Relaxed structures from a DFT study of the ligand transfer F* + SiCl(CH3)3 → Cl* + SiF(CH3)3, which hands Cl to a top Hf atom (originally bonded to 6 F) on HfF4(100)

They can include metastable forms and reference structures, such as a clean host or a free molecule. Learned potentials proposed many of the starting structures, and made any amorphous part.

A slab (C3ClF128H9Hf32Si), relaxed in r2SCAN+rVV10 with the first 54 atoms held:
174
Lattice="12.5099 0 0 -3.1301 12.1119 0 0 0 30" pbc="T T F"
F 6.862 3.337 6
F -0.847 4.198 6.009
F -0.958 9.393 6
F 3.844 10.254 6.009
F 12.185 1.041 6.611
F 3.534 3.062 6.595
F 4.365 7.097 6.611
F 8.224 9.118 6.595
F 9.27 5.714 6.898
F 1.45 11.769 6.898
F 7.005 0.626 7.086
F -0.815 6.682 7.086
F 9.272 3.13 7.294
F 1.452 9.186 7.294
Hf 7.364 2.529 7.61
Hf 10.753 4.718 7.566
Hf -0.456 8.585 7.61
Hf 2.933 10.774 7.566
F 1.586 2.205 8.095
F 6.276 8.261 8.095
F 4.196 5.037 8.199
F 8.885 11.093 8.199
F 5.468 2.561 8.308
F 10.158 8.617 8.308
F 11.482 2.902 8.389
F 3.661 8.958 8.389
Hf -0.117 1.059 8.47
Hf 3.429 3.119 8.461
Hf 4.573 7.115 8.47
Hf 8.118 9.175 8.461
F 7.421 4.031 8.985
F -0.319 5.206 9.028
F -0.399 10.087 8.985
F 4.371 11.262 9.028
F 1.973 4.347 9.243
F 6.662 10.404 9.243
F 10.512 0.708 9.254
F 3.602 1.217 9.28
F 8.157 1.512 9.276
F 6.129 6.044 9.302
F 2.691 6.764 9.254
F 8.292 7.274 9.28
F 0.337 7.568 9.277
F -1.691 12.1 9.302
F 9.638 5.04 9.384
F 1.818 11.096 9.384
F 0.243 1.979 10.409
F 4.248 3.604 10.396
Hf 7.881 5.522 10.368
Hf 1.084 5.927 10.354
F 4.932 8.034 10.409
F 8.938 9.661 10.396
Hf 0.06 11.578 10.368
Hf 5.774 11.983 10.354
F 7.163 0.309 11.43
F 6.288 4.6 11.409
F 2.779 5.4 11.416
F -0.669 6.359 11.402
F -1.536 10.659 11.412
F 7.469 11.458 11.412
F 4.667 0.399 11.499
F 2.29 0.927 11.515
F 9.435 1.511 11.523
F 8.669 3.91 11.46
F 0.608 4.203 11.451
F 9.352 6.438 11.509
F 6.979 6.98 11.52
F 1.62 7.563 11.522
F 0.836 9.97 11.464
F 5.301 10.259 11.452
F 0.005 0.39 12.343
Hf 0.917 2.275 12.334
Hf 4.386 4.431 12.312
F 4.69 6.451 12.344
Hf 5.603 8.328 12.333
Hf 9.072 10.484 12.31
F 2.786 3.086 12.366
F 7.47 9.142 12.371
F 5.169 2.575 12.738
F 11.424 2.564 12.725
F 3.602 8.633 12.705
F 9.858 8.626 12.727
Hf 5.95 0.714 13.119
F 7.553 2.062 13.13
Hf 9.43 2.868 13.13
F 10.352 4.75 13.087
Hf 10.661 6.767 13.106
F -0.266 8.125 13.071
Hf 1.611 8.925 13.128
F 2.501 10.811 13.06
F 0.903 3.622 13.931
F 5.704 4.777 13.912
F -0.195 5.793 13.93
F 5.57 9.674 13.933
F -2.126 10.814 13.919
F 4.008 0.507 13.981
F 9.716 0.968 14.025
F 1.616 1.223 14.022
F 8.098 4.216 13.975
F 3.18 4.913 13.978
F 8.727 6.602 14
F 1.922 7.054 14.044
F 6.3 7.281 14.037
F 0.257 10.219 14.036
F 7.856 10.978 13.967
F 4.435 11.82 13.974
F -1.707 7.506 15.03
F 2.378 9.279 15.044
F 6.042 1.444 15.052
F 10.16 3.178 15.061
Hf 1.44 5.271 15.088
Hf 7.175 5.694 15.082
Hf 6.101 11.32 15.075
Hf -0.676 11.741 15.085
F 7.039 9.715 15.996
F 0.672 0.014 16.112
F 2.296 3.659 16.056
F 6.77 3.881 16.113
F -0.188 4.42 16.138
F 8.296 0.772 16.152
F 8.924 5.205 16.179
F 5.396 5.969 16.166
F 0.508 6.822 16.182
F -1.121 9.991 16.201
F 4.546 10.432 16.218
F 1.065 11.261 16.197
F 2.84 1.174 16.402
F 7.512 7.2 16.428
F 2.805 6.055 16.451
F 7.443 12.108 16.461
Hf 6.864 2.009 16.984
Hf 10.456 4.108 16.989
Hf -0.946 8.065 16.968
F 9.544 8.431 17.032
Hf 2.623 10.163 16.988
F 11.496 2.277 17.182
F 4.874 2.484 17.151
F 3.491 8.273 17.206
F 6.173 0.068 17.3
F 8.775 2.903 17.277
F 10.892 6.121 17.346
F 0.923 8.982 17.262
Hf 12.021 0.425 17.832
Hf 4.286 6.491 17.841
Hf 7.64 8.835 17.824
Hf 2.847 2.661 17.875
F 5.779 7.889 18.067
F 9.011 10.55 18.085
F 3.783 4.516 18.163
F 1.296 1.135 18.366
F 1.358 3.68 18.511
F 6.579 10.275 18.526
F -1.021 8.253 18.835
F 6.899 2.053 18.867
F 10.493 4.06 18.867
Cl 6.465 5.256 18.91
F 2.677 10.146 18.864
F 8.228 7.989 19.411
F 11.175 0.67 19.486
F 3.59 1.959 19.463
F 3.616 6.784 19.579
H 8.183 3.37 20.918
H 5.106 3.04 21
H 8.909 4.981 21.021
Si 6.451 5.105 21.1
H 4.073 4.472 21.157
C 8.106 4.347 21.398
H 5.335 7.285 21.367
H 7.102 7.458 21.426
C 5.012 4.016 21.476
C 6.261 6.832 21.721
H 8.258 4.211 22.473
H 4.955 3.864 22.558
H 6.22 6.803 22.814

A slab (C3ClF128H9Hf32Si), relaxed in r2SCAN+rVV10 with the first 54 atoms held:
174
Lattice="12.5099 0 0 -3.1301 12.1119 0 0 0 30" pbc="T T F"
F 6.862 3.337 6
F -0.847 4.198 6.009
F -0.958 9.393 6
F 3.844 10.254 6.009
F 12.185 1.041 6.611
F 3.534 3.062 6.595
F 4.365 7.097 6.611
F 8.224 9.118 6.595
F 9.27 5.714 6.898
F 1.45 11.769 6.898
F 7.005 0.626 7.086
F -0.815 6.682 7.086
F 9.272 3.13 7.294
F 1.452 9.186 7.294
Hf 7.364 2.529 7.61
Hf 10.753 4.718 7.566
Hf -0.456 8.585 7.61
Hf 2.933 10.774 7.566
F 1.586 2.205 8.095
F 6.276 8.261 8.095
F 4.196 5.037 8.199
F 8.885 11.093 8.199
F 5.468 2.561 8.308
F 10.158 8.617 8.308
F 11.482 2.902 8.389
F 3.661 8.958 8.389
Hf -0.117 1.059 8.47
Hf 3.429 3.119 8.461
Hf 4.573 7.115 8.47
Hf 8.118 9.175 8.461
F 7.421 4.031 8.985
F -0.319 5.206 9.028
F -0.399 10.087 8.985
F 4.371 11.262 9.028
F 1.973 4.347 9.243
F 6.662 10.404 9.243
F 10.512 0.708 9.254
F 3.602 1.217 9.28
F 8.157 1.512 9.276
F 6.129 6.044 9.302
F 2.691 6.764 9.254
F 8.292 7.274 9.28
F 0.337 7.568 9.277
F -1.691 12.1 9.302
F 9.638 5.04 9.384
F 1.818 11.096 9.384
F 0.243 1.979 10.409
F 4.248 3.604 10.396
Hf 7.881 5.522 10.368
Hf 1.084 5.927 10.354
F 4.932 8.034 10.409
F 8.938 9.661 10.396
Hf 0.06 11.578 10.368
Hf 5.774 11.983 10.354
F 7.163 0.311 11.431
F 6.288 4.599 11.409
F 2.779 5.4 11.416
F -0.669 6.36 11.402
F -1.536 10.659 11.412
F 7.468 11.458 11.412
F 4.667 0.399 11.499
F 2.29 0.927 11.516
F 9.435 1.511 11.523
F 8.67 3.909 11.459
F 0.608 4.203 11.451
F 9.352 6.438 11.51
F 6.979 6.98 11.52
F 1.62 7.563 11.523
F 0.837 9.97 11.465
F 5.301 10.259 11.452
F 0.005 0.39 12.344
Hf 0.917 2.275 12.334
Hf 4.387 4.431 12.311
F 4.69 6.451 12.344
Hf 5.603 8.327 12.333
Hf 9.072 10.484 12.311
F 2.787 3.086 12.366
F 7.47 9.142 12.371
F 5.169 2.575 12.74
F 11.425 2.563 12.726
F 3.603 8.633 12.705
F 9.858 8.626 12.728
Hf 5.95 0.714 13.12
F 7.552 2.062 13.134
Hf 9.431 2.867 13.128
F 10.353 4.75 13.086
Hf 10.662 6.767 13.105
F -0.266 8.126 13.072
Hf 1.611 8.926 13.128
F 2.501 10.811 13.06
F 0.903 3.622 13.93
F 5.705 4.777 13.91
F -0.193 5.794 13.928
F 5.571 9.673 13.934
F -2.126 10.814 13.919
F 4.008 0.507 13.981
F 9.717 0.967 14.025
F 1.616 1.224 14.023
F 8.099 4.219 13.971
F 3.181 4.914 13.976
F 8.728 6.603 13.999
F 1.923 7.055 14.044
F 6.3 7.281 14.036
F 0.258 10.22 14.038
F 7.857 10.976 13.969
F 4.435 11.819 13.974
F -1.707 7.505 15.03
F 2.378 9.279 15.043
F 6.041 1.439 15.055
F 10.159 3.178 15.06
Hf 1.441 5.27 15.086
Hf 7.176 5.693 15.08
Hf 6.101 11.319 15.075
Hf -0.676 11.741 15.086
F 7.039 9.716 16.001
F 0.672 0.013 16.115
F 2.299 3.659 16.053
F 6.77 3.876 16.107
F -0.187 4.421 16.134
F 8.296 0.772 16.152
F 8.923 5.204 16.179
F 5.397 5.967 16.164
F 0.509 6.821 16.182
F -1.12 9.991 16.202
F 4.547 10.433 16.219
F 1.065 11.262 16.198
F 2.84 1.173 16.405
F 2.806 6.056 16.449
F 7.514 7.201 16.425
F 7.441 12.106 16.464
Hf 6.865 2.008 16.985
Hf 10.458 4.108 16.985
Hf -0.944 8.065 16.968
F 9.547 8.436 17.036
Hf 2.624 10.162 16.987
F 11.5 2.277 17.169
F 4.874 2.483 17.159
F 3.493 8.273 17.201
F 6.174 0.067 17.305
F 8.777 2.904 17.278
F 10.891 6.12 17.343
F 0.925 8.982 17.261
Hf 12.019 0.428 17.833
Hf 4.285 6.492 17.839
Hf 7.641 8.832 17.825
Hf 2.844 2.663 17.876
F 5.78 7.886 18.066
F 9.007 10.554 18.097
F 3.78 4.517 18.164
F 1.295 1.136 18.369
F 1.349 3.682 18.499
F 6.579 10.265 18.539
F -1.014 8.246 18.835
F 6.906 2.054 18.869
F 10.502 4.057 18.863
Cl 6.47 5.25 18.892
F 2.681 10.138 18.863
F 8.229 7.968 19.405
F 11.163 0.702 19.477
F 3.578 1.977 19.474
F 3.611 6.787 19.574
H 8.343 3.468 20.822
H 5.276 2.96 20.978
H 8.972 5.115 20.982
Si 6.511 5.089 21.081
H 4.172 4.329 21.187
C 8.211 4.42 21.34
H 5.28 7.203 21.396
H 7.036 7.476 21.392
C 5.142 3.92 21.476
C 6.243 6.802 21.715
H 8.379 4.252 22.408
H 5.121 3.746 22.556
H 6.244 6.769 22.808

A slab (C3ClF128H9Hf32Si), relaxed in r2SCAN+rVV10 with the first 54 atoms held:
174
Lattice="12.5099 0 0 -3.1301 12.1119 0 0 0 30" pbc="T T F"
F 6.862 3.337 6
F -0.847 4.198 6.009
F -0.958 9.393 6
F 3.844 10.254 6.009
F 12.185 1.041 6.611
F 3.534 3.062 6.595
F 4.365 7.097 6.611
F 8.224 9.118 6.595
F 9.27 5.714 6.898
F 1.45 11.769 6.898
F 7.005 0.626 7.086
F -0.815 6.682 7.086
F 9.272 3.13 7.294
F 1.452 9.186 7.294
Hf 7.364 2.529 7.61
Hf 10.753 4.718 7.566
Hf -0.456 8.585 7.61
Hf 2.933 10.774 7.566
F 1.586 2.205 8.095
F 6.276 8.261 8.095
F 4.196 5.037 8.199
F 8.885 11.093 8.199
F 5.468 2.561 8.308
F 10.158 8.617 8.308
F 11.482 2.902 8.389
F 3.661 8.958 8.389
Hf -0.117 1.059 8.47
Hf 3.429 3.119 8.461
Hf 4.573 7.115 8.47
Hf 8.118 9.175 8.461
F 7.421 4.031 8.985
F -0.319 5.206 9.028
F -0.399 10.087 8.985
F 4.371 11.262 9.028
F 1.973 4.347 9.243
F 6.662 10.404 9.243
F 10.512 0.708 9.254
F 3.602 1.217 9.28
F 8.157 1.512 9.276
F 6.129 6.044 9.302
F 2.691 6.764 9.254
F 8.292 7.274 9.28
F 0.337 7.568 9.277
F -1.691 12.1 9.302
F 9.638 5.04 9.384
F 1.818 11.096 9.384
F 0.243 1.979 10.409
F 4.248 3.604 10.396
Hf 7.881 5.522 10.368
Hf 1.084 5.927 10.354
F 4.932 8.034 10.409
F 8.938 9.661 10.396
Hf 0.06 11.578 10.368
Hf 5.774 11.983 10.354
F 7.163 0.31 11.429
F 6.287 4.599 11.409
F 2.779 5.4 11.416
F -0.669 6.36 11.402
F -1.536 10.659 11.412
F 7.468 11.458 11.412
F 4.667 0.399 11.499
F 2.29 0.927 11.515
F 9.435 1.511 11.523
F 8.669 3.91 11.461
F 0.608 4.203 11.451
F 9.352 6.439 11.509
F 6.979 6.98 11.52
F 1.619 7.563 11.522
F 0.836 9.97 11.464
F 5.301 10.259 11.452
F 0.005 0.39 12.344
Hf 0.917 2.275 12.334
Hf 4.387 4.431 12.312
F 4.69 6.451 12.344
Hf 5.603 8.328 12.333
Hf 9.072 10.484 12.311
F 2.786 3.086 12.365
F 7.47 9.142 12.371
F 5.169 2.575 12.739
F 11.425 2.564 12.725
F 3.603 8.633 12.705
F 9.858 8.627 12.728
Hf 5.95 0.714 13.12
F 7.552 2.062 13.13
Hf 9.431 2.867 13.129
F 10.352 4.751 13.086
Hf 10.661 6.767 13.105
F -0.266 8.125 13.074
Hf 1.611 8.926 13.128
F 2.502 10.811 13.06
F 0.902 3.622 13.93
F 5.705 4.777 13.911
F -0.194 5.793 13.928
F 5.571 9.673 13.934
F -2.126 10.815 13.919
F 4.009 0.508 13.982
F 9.716 0.968 14.025
F 1.616 1.224 14.022
F 8.099 4.216 13.975
F 3.181 4.912 13.978
F 8.726 6.602 13.998
F 1.924 7.053 14.043
F 6.3 7.281 14.036
F 0.258 10.221 14.035
F 7.856 10.976 13.969
F 4.436 11.82 13.972
F -1.71 7.504 15.03
F 2.375 9.278 15.044
F 6.044 1.441 15.053
F 10.162 3.179 15.06
Hf 1.44 5.27 15.087
Hf 7.175 5.694 15.081
Hf 6.1 11.32 15.075
Hf -0.675 11.741 15.086
F 7.037 9.717 16.002
F 0.672 0.013 16.114
F 2.295 3.657 16.055
F 6.77 3.882 16.114
F -0.188 4.424 16.137
F 8.295 0.771 16.152
F 8.925 5.206 16.178
F 5.396 5.969 16.163
F 0.509 6.824 16.179
F -1.12 9.99 16.199
F 4.545 10.434 16.217
F 1.065 11.261 16.198
F 2.839 1.173 16.404
F 7.513 7.2 16.428
F 2.804 6.053 16.451
F 7.443 12.109 16.461
Hf 6.865 2.009 16.984
Hf 10.457 4.11 16.987
Hf -0.945 8.066 16.967
F 9.546 8.435 17.034
Hf 2.624 10.162 16.988
F 4.873 2.485 17.147
F 11.501 2.28 17.174
F 3.491 8.271 17.196
F 6.173 0.068 17.307
F 8.776 2.902 17.274
F 10.893 6.121 17.346
F 0.924 8.983 17.263
Hf 12.019 0.429 17.832
Hf 4.285 6.493 17.837
Hf 7.641 8.835 17.827
Hf 2.848 2.662 17.874
F 5.777 7.891 18.065
F 9.009 10.555 18.093
F 3.788 4.516 18.16
F 1.293 1.139 18.37
F 1.361 3.684 18.511
F 6.582 10.268 18.541
F -1.017 8.251 18.834
F 6.899 2.069 18.867
F 10.49 4.06 18.866
Cl 6.466 5.265 18.91
F 2.689 10.134 18.862
F 8.229 7.979 19.411
F 11.151 0.694 19.471
F 3.594 1.963 19.462
F 3.601 6.784 19.57
H 5.164 3.035 20.983
H 8.231 3.456 20.97
H 8.907 5.089 21.039
Si 6.442 5.138 21.101
H 4.087 4.43 21.162
C 8.12 4.441 21.426
H 5.23 7.269 21.352
H 6.987 7.526 21.392
C 5.041 4 21.473
C 6.18 6.864 21.703
H 8.263 4.338 22.506
H 4.992 3.832 22.553
H 6.151 6.849 22.797
